Relaxed structures: Pm-3m TiTc(111) on Pmn21 Ag3PS4(010)

6 cells of TiTc(111) on 2 of Ag3PS4(010), with [1-21] along [100]; the film is strained by −0.1% and −0.9% in the plane and +0.8% along its normal. The learned potential PET-MAD placed the film on the substrate, for up to three pairs of terminations. DFT then relaxed up to 6 Å on each side of the interface, with the rest of the substrate held and the rest of the film rigid, and the same atoms of each slab alone.

The interface (48 Ag, 16 P, 64 S, 42 Tc and 42 Ti atoms), relaxed in r2SCAN+rVV10:
212
Lattice="0 7.5571 0 -12.9774 0 0 0 0 51.2" pbc="T T F"
S -6.92 2.116 6.519
S -0.432 2.116 6.519
S -6.921 5.45 6.526
S -0.432 5.45 6.526
Ag -9.123 1.743 7.498
Ag -2.635 1.743 7.498
Ag -9.127 5.804 7.509
Ag -2.638 5.804 7.509
P -12.803 3.782 7.562
S -10.75 3.775 7.562
P -6.315 3.782 7.562
S -4.261 3.775 7.562
Ag -6.659 0.006 7.981
Ag -0.17 0.006 7.981
S -10.489 0 8.571
S -4 0 8.571
S -7.201 3.778 9.456
S -0.712 3.778 9.456
Ag -9.858 3.776 9.957
Ag -3.369 3.776 9.957
P -9.559 0 10.417
P -3.07 0 10.417
S -7.51 7.554 10.395
S -1.022 7.554 10.395
Ag -12.65 2.185 11.068
Ag -6.161 2.185 11.068
Ag -12.65 5.371 11.069
Ag -6.161 5.371 11.069
S -10.201 1.675 11.426
S -3.712 1.675 11.426
S -10.201 5.882 11.426
S -3.712 5.882 11.426
S -6.957 2.103 13.554
S -0.468 2.103 13.554
S -6.957 5.454 13.554
S -0.468 5.454 13.554
Ag -9.396 1.687 13.872
Ag -2.907 1.687 13.872
Ag -9.396 5.87 13.872
Ag -2.907 5.87 13.872
P -12.811 3.778 14.579
S -10.771 3.778 14.596
P -6.322 3.778 14.579
S -4.282 3.778 14.596
Ag -6.51 0 14.915
Ag -0.021 0 14.915
S -10.432 0 15.394
S -3.943 0 15.394
S -7.188 3.778 16.441
S -0.699 3.778 16.441
Ag -9.754 3.778 16.92
Ag -3.265 3.778 16.92
S -7.527 0 17.239
S -1.038 0 17.239
P -9.566 0 17.256
P -3.078 0 17.256
Ag -12.64 2.092 17.962
Ag -6.152 2.092 17.962
Ag -12.64 5.465 17.962
Ag -6.152 5.465 17.962
S -10.201 1.675 18.281
S -3.712 1.675 18.281
S -10.201 5.882 18.281
S -3.712 5.882 18.281
S -6.957 2.103 20.409
S -0.468 2.103 20.409
S -6.957 5.454 20.409
S -0.468 5.454 20.409
Ag -9.396 1.687 20.727
Ag -2.907 1.687 20.727
Ag -9.396 5.87 20.727
Ag -2.907 5.87 20.727
P -12.811 3.778 21.433
P -6.322 3.778 21.433
S -10.771 3.778 21.451
S -4.282 3.778 21.451
Ag -6.51 0 21.769
Ag -0.021 0 21.769
S -10.432 0 22.249
S -3.943 0 22.249
S -7.188 3.778 23.295
S -0.699 3.778 23.295
Ag -9.754 3.778 23.775
Ag -3.265 3.778 23.775
P -9.566 0 24.111
S -7.527 0 24.093
P -3.078 0 24.111
S -1.038 0 24.093
Ag -12.64 2.092 24.817
Ag -6.152 2.092 24.817
Ag -12.64 5.465 24.817
Ag -6.152 5.465 24.817
S -10.201 1.675 25.135
S -3.712 1.675 25.135
S -10.201 5.882 25.135
S -3.712 5.882 25.135
S -6.957 2.103 27.264
S -0.468 2.103 27.264
S -6.957 5.454 27.264
S -0.468 5.454 27.264
Ag -9.535 1.212 27.522
Ag -2.983 5.355 27.515
Ag -2.957 2.278 27.583
Ag -9.435 5.961 27.699
S -10.634 3.735 28.059
Ag -12.468 0.015 28.214
P -12.661 3.791 28.218
P -6.394 3.765 28.32
Ag -6.231 0.018 28.521
S -3.65 0.01 28.781
S -4.419 3.82 28.914
S -10.394 7.428 29.452
S -7.564 3.466 29.975
Ag -10.002 2.326 30.139
S -0.127 3.746 30.217
P -2.771 6.913 30.493
S -7.213 0.001 30.99
S -1.037 0.402 30.954
Ag -2.18 4.675 31.253
Ag -7.478 5.193 31.635
S -4.422 1.698 31.845
P -8.85 1.028 31.998
S -10.118 5.333 32.208
Ag -2.084 2.26 32.414
Ag -6.707 2.538 32.428
Ag -12.941 6.078 32.354
S -11.532 2.021 32.758
S -4.683 5.951 32.929
Ti -2.389 7.203 33.261
Ti -6.73 7.262 33.35
Ti -10.654 7.406 33.311
Ti -8.997 3.497 33.381
Ti -4.402 3.56 33.381
Ti -0.12 3.588 33.563
Tc -4.515 0.986 34.117
Tc -0.193 0.97 34.203
Tc -2.321 4.781 34.18
Tc -8.703 1.01 34.348
Tc -11.035 4.831 34.293
Tc -6.645 4.772 34.271
Ti -10.986 2.227 35.245
Ti -2.332 2.212 35.196
Ti -6.603 2.272 35.237
Ti -8.779 6.007 35.186
Ti -0.172 6.094 35.19
Ti -4.501 6.031 35.327
Tc -8.839 3.509 36.002
Tc -4.461 3.496 36.009
Tc -0.177 3.516 36.016
Tc -10.944 7.298 36.002
Tc -6.617 7.3 36.047
Tc -2.365 7.287 35.975
Ti -8.803 0.984 37.015
Ti -4.478 0.992 36.987
Ti -0.176 0.978 36.951
Ti -10.977 4.782 36.991
Ti -6.655 4.765 36.972
Ti -2.317 4.772 36.965
Tc -2.315 2.239 37.841
Tc -8.807 6.027 37.845
Tc -0.169 6.034 37.828
Tc -10.983 2.252 37.856
Tc -6.643 2.255 37.862
Tc -4.481 6.017 37.881
Ti -8.812 3.507 38.738
Ti -4.486 3.507 38.738
Ti -0.16 3.507 38.738
Ti -10.974 7.285 38.738
Ti -6.649 7.285 38.738
Ti -2.323 7.285 38.738
Tc -8.812 0.988 39.636
Tc -4.486 0.988 39.636
Tc -0.16 0.988 39.636
Tc -10.974 4.766 39.636
Tc -6.649 4.766 39.636
Tc -2.323 4.766 39.636
Ti -10.975 2.244 40.534
Ti -6.649 2.244 40.534
Ti -2.323 2.244 40.534
Ti -8.812 6.022 40.534
Ti -4.486 6.022 40.534
Ti -0.16 6.022 40.534
Tc -8.811 3.499 41.43
Tc -4.485 3.499 41.43
Tc -0.159 3.499 41.43
Tc -10.973 7.278 41.43
Tc -6.648 7.278 41.43
Tc -2.322 7.278 41.43
Ti -8.811 0.978 42.267
Ti -4.485 0.978 42.267
Ti -0.159 0.978 42.267
Ti -10.974 4.756 42.267
Ti -6.648 4.756 42.267
Ti -2.322 4.756 42.267
Tc -10.975 2.233 43.344
Tc -6.649 2.233 43.344
Tc -2.323 2.233 43.344
Tc -8.812 6.012 43.344
Tc -4.486 6.012 43.344
Tc -0.16 6.012 43.344
Ti -8.811 3.487 44.028
Ti -4.485 3.487 44.028
Ti -0.159 3.487 44.028
Ti -10.974 7.266 44.028
Ti -6.648 7.266 44.028
Ti -2.322 7.266 44.028
Tc -8.815 0.968 44.701
Tc -4.489 0.968 44.701
Tc -0.164 0.968 44.701
Tc -10.978 4.746 44.701
Tc -6.652 4.746 44.701
Tc -2.327 4.746 44.701

The strained slab of Pm-3m TiTc(111) alone (42 Tc and 42 Ti atoms), relaxed in r2SCAN+rVV10:
84
Lattice="0 7.5571 0 -12.9774 0 0 0 0 25.6" pbc="T T F"
Ti -8.812 3.501 7.252
Ti -4.484 3.501 7.252
Ti -0.159 3.497 7.252
Ti -10.973 7.278 7.252
Ti -6.647 7.278 7.251
Ti -2.323 7.278 7.252
Tc -8.81 0.956 7.978
Tc -4.485 0.956 7.978
Tc -0.159 0.956 7.978
Tc -10.973 4.734 7.978
Tc -6.648 4.735 7.978
Tc -2.322 4.734 7.978
Ti -10.973 2.215 8.852
Ti -6.648 2.215 8.851
Ti -2.322 2.214 8.852
Ti -8.81 5.993 8.852
Ti -4.485 5.993 8.852
Ti -0.159 5.992 8.851
Tc -8.81 3.475 9.709
Tc -4.485 3.474 9.709
Tc -0.159 3.474 9.709
Tc -10.973 7.253 9.709
Tc -6.648 7.253 9.709
Tc -2.322 7.253 9.709
Ti -8.81 0.949 10.626
Ti -4.485 0.949 10.626
Ti -0.159 0.948 10.626
Ti -10.973 4.727 10.626
Ti -6.648 4.727 10.627
Ti -2.322 4.727 10.626
Tc -10.974 2.201 11.504
Tc -6.648 2.201 11.504
Tc -2.322 2.201 11.504
Tc -8.811 5.98 11.505
Tc -4.485 5.98 11.505
Tc -0.159 5.979 11.504
Ti -8.811 3.464 12.405
Ti -4.485 3.464 12.405
Ti -0.16 3.464 12.405
Ti -10.974 7.242 12.405
Ti -6.648 7.242 12.405
Ti -2.322 7.242 12.405
Tc -8.811 0.945 13.304
Tc -4.485 0.945 13.304
Tc -0.16 0.945 13.304
Tc -10.974 4.723 13.304
Tc -6.648 4.723 13.304
Tc -2.322 4.723 13.304
Ti -10.974 2.201 14.201
Ti -6.648 2.201 14.201
Ti -2.322 2.201 14.201
Ti -8.811 5.979 14.201
Ti -4.485 5.979 14.201
Ti -0.16 5.979 14.201
Tc -8.81 3.457 15.097
Tc -4.484 3.457 15.097
Tc -0.159 3.457 15.097
Tc -10.973 7.235 15.097
Tc -6.647 7.235 15.097
Tc -2.321 7.235 15.097
Ti -8.81 0.935 15.935
Ti -4.484 0.935 15.935
Ti -0.159 0.935 15.935
Ti -10.973 4.713 15.935
Ti -6.647 4.713 15.935
Ti -2.322 4.713 15.935
Tc -10.974 2.191 17.011
Tc -6.648 2.191 17.011
Tc -2.323 2.191 17.011
Tc -8.811 5.969 17.011
Tc -4.486 5.969 17.011
Tc -0.16 5.969 17.011
Ti -8.81 3.445 17.695
Ti -4.485 3.445 17.695
Ti -0.159 3.445 17.695
Ti -10.973 7.223 17.695
Ti -6.647 7.223 17.695
Ti -2.322 7.223 17.695
Tc -8.815 0.925 18.368
Tc -4.489 0.925 18.368
Tc -0.163 0.925 18.368
Tc -10.978 4.703 18.368
Tc -6.652 4.703 18.368
Tc -2.326 4.703 18.368

The interface (48 Ag, 16 P, 64 S, 42 Tc and 42 Ti atoms), relaxed in r2SCAN+rVV10:
212
Lattice="0 7.5571 0 -12.9774 0 0 0 0 51.2" pbc="T T F"
S -6.92 2.116 6.541
S -0.432 2.116 6.541
S -6.921 5.45 6.548
S -0.432 5.45 6.548
Ag -9.123 1.743 7.519
Ag -2.635 1.743 7.519
Ag -9.127 5.804 7.53
Ag -2.638 5.804 7.53
P -12.803 3.782 7.583
S -10.75 3.775 7.584
P -6.315 3.782 7.583
S -4.261 3.775 7.584
Ag -6.659 0.006 8.002
Ag -0.17 0.006 8.002
S -10.489 0 8.592
S -4 0 8.592
S -7.201 3.778 9.477
S -0.712 3.778 9.477
Ag -9.858 3.776 9.978
Ag -3.369 3.776 9.978
P -9.559 0 10.438
P -3.07 0 10.438
S -7.51 7.554 10.416
S -1.022 7.554 10.416
Ag -12.65 2.185 11.09
Ag -6.161 2.185 11.09
Ag -12.65 5.371 11.09
Ag -6.161 5.371 11.09
S -10.201 1.675 11.447
S -3.712 1.675 11.447
S -10.201 5.882 11.447
S -3.712 5.882 11.447
S -6.957 2.103 13.576
S -0.468 2.103 13.576
S -6.957 5.454 13.576
S -0.468 5.454 13.576
Ag -9.396 1.687 13.894
Ag -2.907 1.687 13.894
Ag -9.396 5.87 13.894
Ag -2.907 5.87 13.894
P -12.811 3.778 14.6
S -10.771 3.778 14.618
P -6.322 3.778 14.6
S -4.282 3.778 14.618
Ag -6.51 0 14.936
Ag -0.021 0 14.936
S -10.432 0 15.416
S -3.943 0 15.416
S -7.188 3.778 16.462
S -0.699 3.778 16.462
Ag -9.754 3.778 16.942
Ag -3.265 3.778 16.942
P -9.566 0 17.278
S -7.527 0 17.26
P -3.078 0 17.278
S -1.038 0 17.26
Ag -12.64 2.092 17.984
Ag -6.152 2.092 17.984
Ag -12.64 5.465 17.984
Ag -6.152 5.465 17.984
S -10.201 1.675 18.302
S -3.712 1.675 18.302
S -10.201 5.882 18.302
S -3.712 5.882 18.302
S -6.957 2.103 20.43
S -0.468 2.103 20.43
S -6.957 5.454 20.43
S -0.468 5.454 20.43
Ag -9.396 1.687 20.749
Ag -2.907 1.687 20.749
Ag -9.396 5.87 20.749
Ag -2.907 5.87 20.749
P -12.811 3.778 21.455
S -10.771 3.778 21.472
P -6.322 3.778 21.455
S -4.282 3.778 21.472
Ag -6.51 0 21.791
Ag -0.021 0 21.791
S -10.432 0 22.27
S -3.943 0 22.27
S -7.188 3.778 23.317
S -0.699 3.778 23.317
Ag -9.754 3.778 23.796
Ag -3.265 3.778 23.796
P -9.566 0 24.132
S -7.527 0 24.115
P -3.078 0 24.132
S -1.038 0 24.115
Ag -12.64 2.092 24.839
Ag -6.152 2.092 24.839
Ag -12.64 5.465 24.839
Ag -6.152 5.465 24.839
S -10.201 1.675 25.157
S -3.712 1.675 25.157
S -10.201 5.882 25.157
S -3.712 5.882 25.157
S -6.957 2.103 27.285
S -0.468 2.103 27.285
S -6.957 5.454 27.285
S -0.468 5.454 27.285
Ag -2.939 1.581 27.531
Ag -9.416 5.939 27.611
Ag -9.639 1.296 27.733
Ag -3.059 6.222 27.689
Ag -5.803 0.015 28.105
S -4.166 3.879 28.077
S -10.691 3.693 28.217
P -12.746 3.772 28.239
Ag -12.401 0.092 28.311
P -6.213 3.773 28.298
S -3.556 0.314 29.594
S -10.404 6.968 29.644
S -0.64 3.683 30.092
Ag -3.104 3.061 30.241
S -6.814 3.722 30.249
S -7.284 7.217 30.281
Ag -10.086 3.238 30.623
P -9.048 0.739 30.67
S -0.42 0.112 31.066
Ag -5.805 1.466 31.201
P -2.458 7.526 31.426
Ag -12.341 5.268 31.484
S -3.104 5.519 31.874
Ag -12.493 2.521 32.186
Ag -6.17 6.249 32.274
S -3.916 2.604 32.757
S -8.384 2.796 32.84
S -10.23 6.365 32.841
Tc -8.426 0.314 33.06
Tc -3.818 0.125 33.224
Tc -6.109 3.535 33.19
Tc -10.356 3.993 33.315
Tc -1.864 3.971 33.313
Tc -12.46 7.444 33.272
Ti -10.467 1.362 34.04
Ti -1.681 1.303 34.067
Ti -8.195 5.131 34.13
Ti -4.004 5.077 34.138
Ti -6.056 1.272 34.173
Ti -12.605 5.109 34.276
Tc -3.888 2.546 35.041
Tc -12.564 2.601 34.978
Tc -6.086 6.361 35.006
Tc -1.749 6.363 34.968
Tc -8.249 2.572 35.089
Tc -10.382 6.41 35.091
Ti -3.897 0.03 35.914
Ti -12.562 0.083 35.927
Ti -8.232 0.078 35.948
Ti -6.08 3.824 35.945
Ti -1.757 3.818 35.915
Ti -10.402 3.837 35.958
Tc -10.406 1.317 36.797
Tc -6.073 1.312 36.8
Tc -1.744 1.304 36.78
Tc -12.569 5.094 36.83
Tc -8.235 5.097 36.805
Tc -3.915 5.081 36.797
Ti -12.561 2.557 37.733
Ti -3.903 2.558 37.745
Ti -6.071 6.349 37.718
Ti -1.75 6.345 37.708
Ti -8.235 2.569 37.76
Ti -10.394 6.355 37.764
Tc -12.562 0.042 38.606
Tc -8.236 0.042 38.606
Tc -3.91 0.042 38.606
Tc -10.399 3.821 38.606
Tc -6.073 3.821 38.606
Tc -1.747 3.821 38.606
Ti -10.399 1.302 39.505
Ti -6.073 1.302 39.505
Ti -1.747 1.302 39.505
Ti -12.562 5.08 39.505
Ti -8.236 5.08 39.505
Ti -3.91 5.08 39.505
Tc -12.561 2.557 40.391
Tc -8.235 2.557 40.391
Tc -3.909 2.557 40.391
Tc -10.398 6.335 40.391
Tc -6.072 6.335 40.391
Tc -1.746 6.335 40.391
Ti -12.561 0.036 41.259
Ti -8.236 0.036 41.259
Ti -3.91 0.036 41.259
Ti -10.398 3.814 41.259
Ti -6.073 3.814 41.259
Ti -1.747 3.814 41.259
Tc -10.398 1.292 42.19
Tc -6.072 1.292 42.19
Tc -1.746 1.292 42.19
Tc -12.561 5.071 42.19
Tc -8.235 5.071 42.19
Tc -3.909 5.071 42.19
Ti -12.559 2.548 43.062
Ti -8.233 2.548 43.062
Ti -3.907 2.548 43.062
Ti -10.396 6.327 43.062
Ti -6.07 6.327 43.062
Ti -1.744 6.327 43.062
Tc -12.56 0.022 43.873
Tc -8.234 0.022 43.873
Tc -3.908 0.022 43.873
Tc -10.397 3.801 43.873
Tc -6.071 3.801 43.873
Tc -1.745 3.801 43.873
Ti -10.395 1.273 44.676
Ti -6.069 1.273 44.676
Ti -1.744 1.273 44.676
Ti -12.558 5.052 44.676
Ti -8.232 5.052 44.676
Ti -3.906 5.052 44.676

The strained slab of Pm-3m TiTc(111) alone (42 Tc and 42 Ti atoms), relaxed in r2SCAN+rVV10:
84
Lattice="0 7.5571 0 -12.9774 0 0 0 0 25.6" pbc="T T F"
Tc -3.893 0.342 7.266
Tc -5.763 3.604 7.276
Tc -2.012 3.6 7.275
Tc -10.379 4.12 7.266
Tc -12.253 7.378 7.276
Tc -8.498 7.381 7.271
Ti -6.219 1.153 7.947
Ti -1.561 1.151 7.946
Ti -12.706 4.93 7.95
Ti -8.049 4.932 7.947
Ti -10.376 1.441 7.953
Ti -3.888 5.219 7.955
Tc -3.89 2.507 8.431
Tc -10.377 6.288 8.437
Tc -12.542 2.509 8.737
Tc -8.213 2.51 8.739
Tc -6.054 6.29 8.739
Tc -1.725 6.289 8.739
Ti -3.889 0.005 9.71
Ti -10.378 3.783 9.71
Ti -6.035 3.758 9.719
Ti -1.744 3.756 9.718
Ti -12.524 7.535 9.719
Ti -8.229 7.537 9.72
Tc -1.723 1.249 10.545
Tc -10.377 1.256 10.55
Tc -6.055 1.251 10.546
Tc -12.544 5.027 10.545
Tc -8.212 5.03 10.545
Tc -3.889 5.036 10.55
Ti -12.539 2.507 11.483
Ti -8.217 2.509 11.485
Ti -3.889 2.5 11.46
Ti -10.378 6.278 11.461
Ti -6.049 6.287 11.485
Ti -1.728 6.286 11.484
Tc -10.378 3.76 12.356
Tc -6.052 3.76 12.356
Tc -1.726 3.76 12.356
Tc -12.54 7.539 12.356
Tc -8.215 7.539 12.356
Tc -3.889 7.539 12.356
Ti -10.378 1.241 13.255
Ti -6.052 1.241 13.255
Ti -1.726 1.241 13.255
Ti -12.54 5.02 13.255
Ti -8.215 5.02 13.255
Ti -3.889 5.02 13.255
Tc -12.54 2.496 14.141
Tc -8.214 2.496 14.141
Tc -3.888 2.496 14.141
Tc -10.377 6.275 14.141
Tc -6.051 6.275 14.141
Tc -1.725 6.275 14.141
Ti -10.377 3.754 15.009
Ti -6.052 3.754 15.009
Ti -1.726 3.754 15.009
Ti -12.54 7.532 15.009
Ti -8.214 7.532 15.009
Ti -3.889 7.532 15.009
Tc -10.377 1.232 15.939
Tc -6.051 1.232 15.939
Tc -1.725 1.232 15.939
Tc -12.54 5.01 15.939
Tc -8.214 5.01 15.939
Tc -3.888 5.01 15.939
Ti -12.538 2.488 16.812
Ti -8.212 2.488 16.812
Ti -3.886 2.488 16.812
Ti -10.375 6.267 16.812
Ti -6.049 6.267 16.812
Ti -1.723 6.267 16.812
Tc -10.376 3.74 17.623
Tc -6.05 3.74 17.623
Tc -1.724 3.74 17.623
Tc -12.539 7.519 17.623
Tc -8.213 7.519 17.623
Tc -3.887 7.519 17.623
Ti -10.374 1.213 18.426
Ti -6.048 1.213 18.426
Ti -1.723 1.213 18.426
Ti -12.537 4.992 18.426
Ti -8.211 4.992 18.426
Ti -3.885 4.992 18.426
